Relaxed structures: β-Al0.25Ga1.75O3/β-Al1.25Ga0.75O3 on β-AlGaO3(010)

Each layer is strained to the substrate's lattice, and an alloy is one ordered cell. In a superlattice, the layers' middles were held while the interfaces relaxed.

A superlattice of the two layers (Al21Ga35O84), relaxed in r2SCAN:
140
Lattice="5.714 0 0 -2.8961 11.6772 0 0 0 20.9185" pbc="T T T"
Al 2.922 3.968 0.035
O 0.025 5.847 0.041
O 2.792 5.812 0.028
Al -0.089 7.701 0.009
Ga -1.46 10.618 0.025
O 4.247 0.055 1.52
Ga 1.333 1.88 1.512
O 1.586 3.846 1.526
O 4.073 3.916 1.536
Ga -0.029 4.774 1.527
Ga 2.837 6.864 1.525
O -1.288 7.768 1.466
O 1.255 7.841 1.473
Ga 1.494 9.813 1.508
O -1.423 11.646 1.54
Ga 4.278 1.079 3.04
O 0.145 1.98 3.042
O 2.725 2.08 3.041
Al 2.928 3.977 3.044
O 2.805 5.824 3.037
Ga -0.133 7.687 3.029
O 0.112 9.652 3.039
O 2.682 9.723 3.035
O 0.018 5.786 3.052
Ga -1.456 10.627 3.054
O 4.251 0.055 4.563
Ga 1.345 1.891 4.563
O 1.592 3.848 4.563
O 4.063 3.917 4.563
Ga -0.031 4.749 4.563
Ga 2.822 6.836 4.563
O -1.322 7.761 4.563
O 1.263 7.834 4.563
Ga 1.495 9.808 4.563
O -1.417 11.66 4.563
Ga 4.283 1.076 6.084
O 0.148 1.984 6.084
O 2.729 2.079 6.084
Al 2.929 3.976 6.084
O 0.014 5.772 6.084
O 2.8 5.813 6.084
Ga -0.128 7.679 6.084
O 0.112 9.656 6.084
O 2.683 9.741 6.084
Ga -1.452 10.636 6.084
O 4.258 0.069 7.617
Ga 1.336 1.89 7.62
O 1.59 3.844 7.608
O 4.064 3.905 7.602
Ga -0.035 4.748 7.599
Ga 2.819 6.842 7.6
O -1.323 7.767 7.607
O 1.263 7.843 7.607
Ga 1.495 9.819 7.606
O -1.412 11.667 7.59
Ga 4.29 1.091 9.146
Al 2.921 3.966 9.114
O 0.02 5.783 9.107
O 2.796 5.814 9.117
Ga -0.128 7.69 9.131
O 0.112 9.668 9.123
O 2.686 9.748 9.127
Ga -1.451 10.654 9.111
O 0.181 1.957 9.176
O 2.712 2.068 9.159
O 1.486 0.026 10.604
Al 1.362 1.879 10.646
O 1.568 3.784 10.635
O 4.069 3.915 10.607
Ga -0.024 4.754 10.618
Ga 2.835 6.864 10.621
Ga 1.49 9.838 10.639
O 4.247 0.085 10.68
O -1.292 7.77 10.679
O 1.256 7.848 10.668
Al 4.297 1.085 12.13
O 0.166 1.882 12.109
O 2.746 2.023 12.1
Al 2.916 3.948 12.097
O 0.025 5.844 12.093
O 2.785 5.798 12.107
Al -0.088 7.704 12.125
Ga -1.458 10.641 12.098
O 0.105 9.638 12.156
O 2.656 9.773 12.172
O 1.498 0.022 13.58
O 4.244 0.072 13.58
Al 1.345 1.858 13.587
O 1.56 3.766 13.581
O 4.083 3.902 13.572
Ga -0.021 4.774 13.576
Ga 2.84 6.896 13.576
O -1.257 7.754 13.589
O 1.256 7.889 13.585
Al 1.449 9.851 13.592
Al 4.286 1.056 15.049
O 0.153 1.864 15.049
O 2.742 2.011 15.049
Al 2.915 3.94 15.049
O 2.787 5.806 15.049
O 0.035 5.861 15.049
Al -0.08 7.719 15.049
O 0.12 9.652 15.049
O 2.611 9.785 15.049
Ga -1.479 10.612 15.049
O 1.49 0.009 16.516
O 4.24 0.063 16.516
Al 1.343 1.848 16.516
O 1.559 3.764 16.516
O 4.082 3.907 16.516
Ga -0.02 4.771 16.516
Ga 2.843 6.9 16.516
O -1.259 7.776 16.516
O 1.258 7.899 16.516
Al 1.45 9.852 16.516
Al 4.289 1.062 17.971
O 0.155 1.869 17.982
O 2.746 2.018 17.991
Al 2.916 3.955 17.993
O 2.791 5.813 17.989
O 0.034 5.855 17.99
Al -0.085 7.71 17.982
O 0.116 9.644 17.982
O 2.621 9.774 17.975
Ga -1.477 10.623 18
O 4.236 0.021 19.396
Al 1.359 1.874 19.434
O 1.565 3.788 19.446
Al 1.451 9.825 19.437
O 1.489 0.027 19.476
O 4.079 3.921 19.471
Ga -0.02 4.778 19.47
Ga 2.844 6.895 19.467
O -1.253 7.752 19.456
O 1.257 7.883 19.454
Ga 4.284 1.066 20.907
O 0.168 1.947 20.888
O 2.714 2.063 20.907
O 0.108 9.629 20.893
O 2.645 9.77 20.875
